Relaxed structures: amorphous Sb35As15Te50

A learned potential made each cell by melting and quenching, and DFT then relaxed it at 0 K.

A cell of the glass, with its volume free (15 As, 35 Sb and 50 Te atoms), relaxed in r2SCAN+rVV10:
100
Lattice="14.9426 0 0 0 14.9426 0 0 0 14.9426" pbc="T T T"
Te 2.816 13.498 0.06
Sb 3.052 1.836 0.326
Te 9.208 0.238 0.55
Sb 1.349 6.535 0.516
Te 11.363 3.828 0.594
Sb 8.678 9.574 0.586
Te 14.624 11.468 0.649
Sb 8.965 5.394 0.921
Te 5.995 6.69 1.582
Te 2.811 9.018 1.74
Te 11.074 10.805 1.667
Te 6.294 12.329 1.758
Te 13.051 14.825 1.819
Te 13.744 7.405 2.105
Sb 10.889 1.858 2.814
Te 3.349 1.644 3.137
Te 8.178 3.691 3.193
Te 1.36 5.33 3.204
Sb 6.679 14.669 3.32
Sb 4.031 4.39 3.379
Te 9.532 7.942 3.392
Sb 6.825 8.759 3.394
Te 2.181 13.017 3.417
As 9.067 13.478 3.595
Sb 14.936 2.214 3.774
Sb 0.933 8.357 3.861
Sb 14.045 11.064 3.956
Sb 4.27 11.217 4.086
As 12.685 13.534 4.07
Te 12.551 3.445 4.64
Sb 9.601 5.462 4.927
As 10.36 0.08 5.003
Te 8.339 11.571 5.334
Te 5.485 7.408 5.495
Te 14.266 0.058 5.599
Te 12.008 10.081 5.696
Sb 5.844 13.142 5.733
As 8.516 1.486 5.934
Sb 1.034 12.488 5.956
Te 5.72 2.89 6.13
Sb 3.443 4.588 6.196
Te 14.298 6.813 6.23
Te 1.267 2.804 6.31
Te 2.754 10.06 6.264
Sb 7.476 5.828 6.903
Sb 11.138 12.61 6.994
Te 3.197 14.226 7.113
Te 9.707 3.393 7.325
Sb 14.351 9.278 7.54
Te 8.837 8.19 7.839
As 5.81 11.079 7.9
As 7.893 0.065 7.971
Sb 11.152 6.487 8.363
Sb 5.498 1.298 8.469
Te 13.765 4.515 8.718
Te 1.71 7.525 8.71
Te 13.553 12.547 8.655
Te 11.465 0.699 8.756
Sb 3.497 12.071 8.947
As 5.638 8.863 9.17
As 9.974 11.482 9.173
Sb 2.673 2.921 9.459
Te 0.715 0.793 9.633
As 9.112 1.529 9.617
Te 5.577 5.353 9.644
Sb 7.473 12.358 9.622
Te 12.48 8.646 9.657
As 6.411 3.02 10.448
Sb 11.406 13.388 10.528
Sb 14.492 6.476 10.596
Te 3.362 8.84 10.569
Te 10.101 5.404 10.767
Te 4.637 13.915 10.921
Sb 13.599 2.527 11.066
As 1.674 4.687 11.22
Te 6.621 10.031 11.316
Te 0.819 12.069 11.618
As 4.273 2.536 11.656
Te 8.798 14.76 11.704
Sb 9.978 9.783 11.841
As 4.009 4.967 12.111
Sb 2.05 14.515 12.078
Sb 7.703 6.924 12.476
Te 12.452 11.083 12.495
As 0.848 2.906 12.649
Te 12.465 5.149 12.612
Te 0.468 8.351 13.034
Te 12.893 0.411 13.137
Sb 10.354 1.784 13.408
Te 8.656 11.762 13.535
Te 7.63 4.266 13.587
As 9.874 7.847 13.86
Sb 1.947 10.716 13.991
Te 5.647 8.166 14.196
Sb 5.501 13.514 14.185
Te 14.592 4.202 14.563
Sb 11.224 12.97 14.641
Te 5.797 1.314 14.733
Sb 13.117 9.204 14.757
Te 3.742 4.635 14.897

A cell of the glass, with its volume free (15 As, 35 Sb and 50 Te atoms), relaxed in r2SCAN+rVV10:
100
Lattice="14.9973 0 0 0 14.9973 0 0 0 14.9973" pbc="T T T"
Sb 7.977 0.681 0.051
Sb 9.093 8.846 0.426
Sb 3.153 12.172 0.393
Te 4.263 5.521 0.739
Sb 2.345 7.771 0.969
Te 5.226 10.202 1.039
Te 2.356 3.454 1.095
Te 10.682 6.632 1.116
Te 0.782 10.643 1.053
Te 11.943 10.565 1.16
Te 13.659 2.874 1.535
Te 8.185 13.136 1.583
Te 14.811 6.672 1.736
As 11.972 14.72 1.849
Sb 1.04 0.487 2.206
Te 5.312 1.895 2.73
As 14.068 13.715 2.735
Te 7.711 5.052 2.814
Sb 10.655 12.559 2.805
Te 9.862 3.212 3.066
Te 8.566 9.426 3.228
Te 2.782 13.386 3.392
Sb 0.185 4.177 3.547
Sb 10.249 7.199 3.929
Sb 5.465 7.955 3.888
As 11.696 0.997 4.037
Te 3.218 6.169 4.206
Sb 5.361 14.436 4.185
Sb 1.512 9.054 4.305
As 3.97 10.213 4.4
Te 6.176 3.691 4.716
Te 12.624 4.955 4.731
Te 12.392 8.974 4.651
As 9.846 14.557 4.873
As 13.666 14.784 4.986
Te 0.52 1.65 5.109
Te 0.113 11.397 5.292
Sb 9.348 3.356 5.894
Te 7.128 12.006 6.073
As 8.36 0.949 6.323
Sb 13.505 7.056 6.372
Te 6.108 7.158 6.558
As 11.16 13.562 6.71
Te 4.586 0.328 6.763
As 3.157 6.401 6.833
Te 8.776 7.985 6.823
Sb 2.347 12.463 6.811
Te 1.575 4.303 6.908
As 3.812 10.193 6.876
Te 11.833 2.45 7.074
Sb 9.892 11.224 7.124
Sb 1.614 8.597 7.199
Sb 13.754 12.632 8.02
Sb 10.17 0.472 8.307
Sb 6.629 13.685 8.256
Sb 9.183 5.627 8.448
Te 12.567 10.175 8.582
Te 6.013 4.04 8.747
Te 11.892 6.579 8.703
Te 0.304 1.418 8.788
Sb 2.931 2.635 8.828
Te 1.191 11.938 9.378
As 4.845 12.011 9.421
Sb 6.55 9.92 9.585
Te 8.977 11.994 9.663
Te 4.204 8.123 10.051
Te 0.362 5.671 10.216
Te 12.726 14.123 10.306
Sb 7.199 2.084 10.545
Sb 13.483 3.544 10.634
As 9.616 3.23 10.681
Te 8.27 6.863 10.864
Te 3.781 0.164 10.995
Sb 5.532 5.828 10.965
Sb 0.569 14.67 10.972
Te 2.541 4.329 11.176
Sb 11.742 11.327 11.388
As 12.864 7.503 11.721
As 5.174 12.771 11.789
Sb 10.795 1.232 12.112
Te 7.074 10.513 12.342
Te 10.735 8.817 12.472
As 14.26 11.003 12.452
Sb 8.555 14.414 12.477
Te 3.094 11.344 12.56
Te 14.706 2.061 12.685
Sb 9.138 4.614 12.947
Te 12.228 5.204 12.86
Te 6.453 3.107 13.075
Te 1.601 7.45 13.236
Sb 4.98 8.98 13.498
Sb 3.56 1.221 13.659
Te 10.316 12.569 13.703
Sb 14.07 8.682 13.813
Te 1.287 14.526 14.442
Te 10.588 2.532 14.605
Te 6.941 7.043 14.619
Sb 0.09 4.577 14.663
Sb 13.766 12.289 14.733
Te 5.304 14.446 14.994

A cell of the glass, with its volume free (15 As, 35 Sb and 50 Te atoms), relaxed in r2SCAN+rVV10:
100
Lattice="15.0036 0 0 0 15.0036 0 0 0 15.0036" pbc="T T T"
Te 4.732 1.247 0.058
As 7.908 3.319 0.213
Te 3.798 5.099 0.309
Te 2.374 12.172 0.436
Te 9.426 10.727 0.486
Te 14.587 5.367 0.917
Sb 14.674 2.555 1.133
Sb 6.778 11.063 1.423
As 4.584 13.988 1.464
Sb 6.328 5.285 1.593
Sb 10.156 3.553 1.701
Sb 3.037 8.821 1.813
Te 10.728 0.071 1.86
Sb 12.336 12.715 1.854
Te 11.926 8.772 2.136
Te 0.252 9.338 2.327
As 2.665 6.22 2.424
Te 14.51 14.449 2.427
Sb 7.057 13.764 2.608
Sb 1.545 12.599 3.128
Te 6.324 2.193 3.281
Te 1.943 2.817 3.252
Te 9.25 5.547 3.501
Te 7.571 9.155 3.546
As 3.399 14.62 3.531
Sb 12.101 6.273 3.594
As 4.651 6.211 3.875
Te 12.568 3.173 4.187
Te 9.814 14.408 4.412
Te 0.185 6.646 4.598
Sb 10.884 9.984 4.553
Te 3.198 9.961 4.744
Te 5.294 13.203 4.798
Sb 4.351 3.751 4.951
Sb 8.26 2.406 5.31
Sb 0.225 3.63 5.417
Te 13.415 11.318 5.485
Sb 6.015 10.264 5.623
Sb 12.455 0.458 5.679
As 11.189 7.561 5.782
Sb 3.142 7.361 5.977
Te 0.431 0.573 6.101
Te 6.88 4.766 6.253
Sb 13.645 7.998 6.736
Te 4.56 0.927 6.872
Te 8.862 11.117 7.104
As 12.198 13.08 7.078
As 7.177 0.746 7.197
Sb 11.052 4.387 7.192
Te 5.759 7.841 7.287
Te 2.509 4.579 7.393
Te 2.178 12.571 7.747
Te 11.585 1.702 8.121
Te 13.597 5.45 8.13
Sb 8.982 8.622 8.523
Te 1.915 8.51 8.611
Sb 0.741 14.868 8.772
As 7.894 2.396 8.891
Sb 4.307 9.92 8.893
Sb 0.054 11.151 8.923
Sb 3.756 2.594 8.991
Sb 6.087 4.331 8.968
Te 11.74 9.15 9.02
As 13.448 13.423 9.12
Sb 9.221 13.487 9.193
Te 6.443 12.934 9.404
Te 9.578 5.36 9.453
Te 14.007 2.697 10.396
As 5.276 0.003 10.499
Sb 12.095 6.745 10.515
Te 3.526 6.188 11.072
Sb 5.359 8.337 11.081
Te 8.081 9.678 11.063
Te 14.762 7.767 11.209
Te 10.257 11.623 11.182
As 3.399 11.567 11.314
Te 9.786 0.355 11.449
Sb 7.266 1.6 11.373
Te 0.828 11.775 11.629
Sb 13.231 0.506 12.12
Te 0.726 4.096 12.199
Te 5.285 4.284 12.256
As 7.287 6.034 12.447
Sb 4.2 13.828 12.675
Te 11.04 8.386 12.828
Te 0.911 0.13 12.976
Sb 9.16 4.115 12.97
Sb 4.372 9.971 13.3
As 13.508 7.888 13.548
Te 6.513 12.496 13.516
Sb 13.089 5.181 13.574
Sb 9.681 12.997 13.727
Te 2.119 8.282 13.934
Te 12.556 12.633 14.033
As 1.512 2.376 14.092
Te 12.309 1.986 14.348
Sb 0.206 10.312 14.64
Te 7.447 0.702 14.748
Te 7.038 7.386 14.655
Te 10.487 5.83 14.848

A cell of the glass, with its volume free (15 As, 35 Sb and 50 Te atoms), relaxed in r2SCAN+rVV10:
100
Lattice="15.0809 0 0 0 15.0809 0 0 0 15.0809" pbc="T T T"
Te 7.819 2.733 0.224
Sb 4.21 11.518 0.349
As 10.722 0.455 0.587
Te 7.199 13.608 0.6
Sb 1.695 14.445 0.611
Te 6.118 7.49 0.752
Te 14.383 11.463 0.843
Sb 1.337 3.571 0.961
Sb 14.818 8.635 1.212
Te 13.224 0.253 1.289
Te 11.922 7.949 1.289
Sb 6.798 10.888 1.438
Te 2.815 9.37 1.589
Te 10.392 11.916 1.647
Sb 5.309 0.191 1.906
Sb 8.366 5.916 1.913
Te 4.567 3.991 2.21
As 3.503 13.269 2.225
Te 10.87 3.737 2.556
Te 14.677 5.047 2.61
Te 1.567 1.309 2.686
As 9.703 1.344 2.729
Sb 12.675 13.103 3
Sb 1.331 11.452 3.27
As 6.486 4.985 3.694
Te 8.893 7.859 3.911
Sb 8.338 13.342 3.92
Sb 5.667 7.56 3.983
Sb 11.791 9.002 3.976
Te 6.341 11.284 4.187
Te 2.959 6.619 4.267
Te 14.732 9.3 4.328
Te 11.118 0.079 4.533
Te 6.472 0.358 4.497
Sb 0.752 4.297 5.11
Te 0.2 13.657 5.129
Te 12.242 6.394 5.277
Te 3.041 10.864 5.595
Te 13.974 2.174 5.673
Te 10.034 3.197 6.015
Te 4.645 3.045 6.119
As 14.733 6.556 6.088
Te 9.71 12.681 6.298
Sb 8.095 5.274 6.391
Sb 3.236 13.688 6.398
Sb 2.977 7.715 6.859
Sb 8.677 10.091 6.857
Sb 0.378 11.345 6.921
Te 5.771 7.724 7.003
Te 11.456 9.822 7.428
Te 5.87 13.086 7.519
Sb 12.404 3.459 7.581
As 7.665 1.57 7.944
As 6.409 3.726 7.911
Te 3.5 1.452 8.147
Te 2.408 5.268 8.321
Te 13.126 12.873 8.378
As 0.091 14.565 8.544
Sb 11.545 7.235 8.622
As 1.897 12.859 8.574
Sb 14.828 6.093 8.771
Te 8.834 6.586 8.868
Te 11.504 1.123 8.966
Sb 5.782 0.282 9.384
Te 0.269 8.84 9.383
As 8.144 10.611 9.495
Sb 5.45 10.917 9.505
Te 9.093 12.995 9.853
Sb 8.904 2.831 10.013
Te 0.218 2.68 10.134
As 2.607 8.637 10.584
As 0.019 14.414 11.025
Te 11.618 8.677 11.141
Sb 13.915 12.027 11.141
Te 12.032 4.549 11.168
As 2.725 6.239 11.265
Sb 13.209 1.183 11.351
Te 6.243 2.845 11.429
Te 5.368 6.262 11.359
Sb 8.609 8.664 11.679
Sb 3.045 13.909 11.681
Te 5.553 12.335 11.953
Te 9.542 0.983 12.051
Sb 14.729 4.68 12.071
Te 5.642 8.969 12.09
Sb 9.21 12.792 12.697
Sb 11.49 6.499 13.085
Te 12.097 13.188 13.06
As 7.168 1.182 13.239
Te 1.361 12.119 13.178
Te 8.762 6.169 13.303
Sb 2.298 9.241 13.294
Te 14.694 8.454 13.383
As 8.897 10.352 13.743
Te 3.403 0.721 13.812
Te 14.262 2.831 14.22
Te 2.481 6.176 14.156
Sb 5.103 5.129 14.637
Sb 11.57 10.468 14.609
Sb 10.662 3.038 14.854

A cell of the glass, with its volume free (15 As, 35 Sb and 50 Te atoms), relaxed in r2SCAN+rVV10:
100
Lattice="15.1353 0 0 0 15.1353 0 0 0 15.1353" pbc="T T T"
Te 14.079 7.615 0.464
Sb 14.994 3.467 0.756
Sb 13.801 12.577 0.991
Te 4.816 0.102 1.218
Te 11.755 10.42 1.172
Te 0.689 10.608 1.219
Te 10.548 2.91 1.311
Sb 2.548 13.052 1.315
Sb 8.591 0.889 1.453
Te 2.016 5.445 1.521
Sb 3.237 2.712 1.697
Te 0.608 15.053 1.658
Te 7.804 8.869 1.961
Sb 5.713 10.773 1.951
As 9.62 11.857 2.035
Te 10.783 14.274 1.975
Te 5.789 3.765 2.53
Te 11.056 6.514 2.546
As 9.237 4.619 2.832
Sb 4.567 6.527 2.972
Te 13.961 3.096 3.349
Te 3.845 9.515 3.736
As 12.545 10.374 3.78
Te 6.979 12.51 3.788
Te 13.571 12.822 3.857
Te 14.599 7.2 4.331
As 10.35 11.297 4.424
Sb 0.933 4.705 4.525
Sb 0.846 0.196 4.636
Te 2.981 2.174 4.581
Te 2.658 13.097 4.611
As 9.512 8.962 4.789
Sb 5.099 14.657 4.751
As 9.837 3.675 5.047
Sb 12.178 6.009 5.174
Sb 7.978 1.737 5.297
Te 3.671 5.781 5.477
Te 10.114 15.048 5.523
Sb 5.002 10.697 6.119
Te 8.724 5.725 6.226
Sb 1.677 8.23 6.392
Te 11.473 8.472 6.491
Te 0.09 10.699 6.544
Sb 7.7 9.717 6.701
Sb 0.107 3.399 7.081
Te 11.288 11.973 7.262
Sb 6.199 4.051 7.371
Sb 8.504 12.421 7.488
Te 5.476 14.311 7.452
Te 0.986 14.681 7.684
Sb 9.025 1.059 7.912
As 3.626 9.319 7.931
As 11.138 2.758 8.121
Te 13.604 5.478 8.095
Sb 2.211 11.707 8.148
Te 4.089 2.225 8.22
As 5.261 6.564 8.174
Te 2.221 4.297 8.739
Sb 9.884 4.98 8.93
Sb 0.642 7.149 8.919
Te 7.495 7.898 8.882
Te 13.6 14.828 8.866
Sb 13.96 9.45 9.15
As 5.898 10.88 9.574
Te 7.561 3.603 9.812
As 11.883 11.754 9.827
As 10.261 9.936 10.122
Sb 8.347 11.874 10.348
Te 0.784 11.002 10.546
As 4.571 12.765 10.556
Te 10.67 14.107 10.55
Te 4.771 5.862 10.657
Te 11.161 2.859 10.776
Te 1.819 1.079 10.93
Sb 14.189 2.652 10.894
Sb 3.293 8.284 10.899
Te 6.591 14.568 10.859
Sb 14.84 14.078 11.395
As 5.67 9.411 11.53
Te 13.149 7.853 11.59
Te 0.16 4.786 12.492
Sb 11.002 9.49 12.663
Te 4.519 11.432 12.852
Te 13.1 11.939 12.996
Te 13.59 0.98 13.141
Te 9.334 7.12 13.213
Sb 10.954 13.832 13.425
Te 2.357 7.753 13.532
Sb 15.064 9.247 13.518
Te 4.615 3.367 13.636
Te 1.901 13.356 13.601
Sb 6.747 13.902 13.585
Sb 1.789 1.048 13.73
As 4.512 0.74 13.816
Te 8.478 1.069 13.76
Te 8.889 11.858 13.837
Sb 7.299 8.707 14.211
Sb 13.217 5.201 14.377
Te 5.362 6.628 14.548
Sb 6.887 4.26 14.996

A cell of the glass, with its volume free (15 As, 35 Sb and 50 Te atoms), relaxed in r2SCAN+rVV10:
100
Lattice="15.0508 0 0 0 15.0508 0 0 0 15.0508" pbc="T T T"
As 0.942 1.427 0.026
As 13.799 5.317 0.009
Te 6.866 10.63 0.174
As 8.738 12.449 0.224
Sb 3.011 4.867 0.251
Sb 2.302 12.136 0.417
Sb 12.454 14.482 0.528
Sb 9.222 4.178 0.566
Te 9.378 7.091 0.786
Te 4.865 14.217 1.023
As 6.579 4.354 1.124
Te 8.907 1.148 1.305
Te 12.827 3.25 1.326
Sb 12.751 7.394 1.387
Te 0.414 8.123 1.833
Te 6.666 6.815 2.019
Te 3.735 10.023 2.146
Sb 13.706 11.691 2.495
Te 3.867 1.993 2.579
Te 0.871 13.422 2.831
Te 3.835 6.228 2.88
Sb 5.906 11.664 3.004
Te 0.806 4.108 3.205
Sb 9.985 10.131 3.643
As 0.58 1.428 3.693
Te 9.773 12.932 3.717
As 9.275 3.868 3.855
Te 12.353 6.075 3.866
As 14.676 9.559 3.897
Sb 12.914 1.119 4.04
Te 6.221 1.317 3.964
As 9.722 6.336 4.044
As 3.258 4.01 4.206
As 6.818 3.854 4.285
Te 7.258 9.494 4.413
Sb 1.918 10.911 4.414
Te 4.541 12.885 5.354
Te 3.278 8.623 5.716
Te 13.414 13.881 5.669
Te 9.084 0.639 5.837
Te 12.757 3.124 6.024
Te 1.562 1.105 6.08
Te 11.335 10.143 6.117
Sb 10.75 12.932 6.408
Sb 9.859 3.273 6.558
Sb 6.928 6.647 6.573
Te 9.767 6.6 6.721
Te 14.636 7.053 6.808
Sb 1.047 4.614 6.901
Sb 5.214 10.61 6.93
Te 6.682 3.761 6.968
Te 0.095 11.007 6.954
Te 7.887 12.138 7.518
Sb 1.89 13.07 7.845
Sb 14.176 0.919 7.945
Sb 7.157 14.868 7.882
Te 3.339 5.881 8.067
Sb 1.578 8.696 8.058
Te 6.27 7.972 8.977
Te 12.058 4.988 9.174
Te 0.736 3.013 9.293
Sb 9.171 10.027 9.31
Te 3.551 11.21 9.286
Sb 10.196 2.944 9.6
Sb 13.017 8.966 9.844
Te 0.061 13.921 9.783
Te 11.587 11.436 9.872
Te 11.807 0.787 10.003
Sb 5.447 2.944 10.175
Sb 5.467 13.69 10.247
Te 3.579 0.787 10.261
Te 8.036 0.119 10.584
Sb 3.15 4.756 10.701
Sb 7.452 5.946 10.811
Te 0.186 6.431 10.985
Te 0.255 10.143 11.012
Te 9.825 7.443 11.07
Sb 13.774 4.031 11.276
Te 7.702 11.047 11.525
Sb 3.916 7.424 11.692
Sb 13.623 8.208 12.563
Te 8.873 3.765 12.707
Te 3.389 11.196 12.845
Sb 6.341 2.443 12.857
Sb 9.971 12.427 12.869
As 5.176 13.107 12.896
As 6.173 6.918 12.99
Te 1.451 3.271 13.239
Te 11.949 5.577 13.218
Te 13.447 12.93 13.443
Sb 8.585 8.833 13.511
Te 1.489 14.369 13.534
As 4.005 0.105 13.672
Sb 10.363 0.575 13.95
As 5.458 4.753 14.033
Te 11.134 10.024 13.988
Te 2.558 7.42 14.175
As 13.58 1.587 14.45
Sb 7.401 14.597 14.549
Sb 14.762 10.714 14.995
